Relaxed crystal structures

NaUN2 (R-3m), relaxed in r2SCAN:
{"group": "R-3m", "cell": {"a": 3.52, "c": 16.872}, "sites": [["Na", "3a", 0, 0, 0], ["U", "3b", 0, 0, 0.5], ["N", "6c", 0, 0, 0.2276]]}

MnAl3 (P63/mmc), relaxed in r2SCAN:
{"group": "P6_3/mmc", "cell": {"a": 7.505, "c": 7.568}, "sites": [["Mn", "6h", 0.1141, 0.2282, 0.25], ["Al", "6h", 0.4561, 0.9122, 0.25], ["Al", "12k", 0.2033, 0.4066, 0.9359]]}
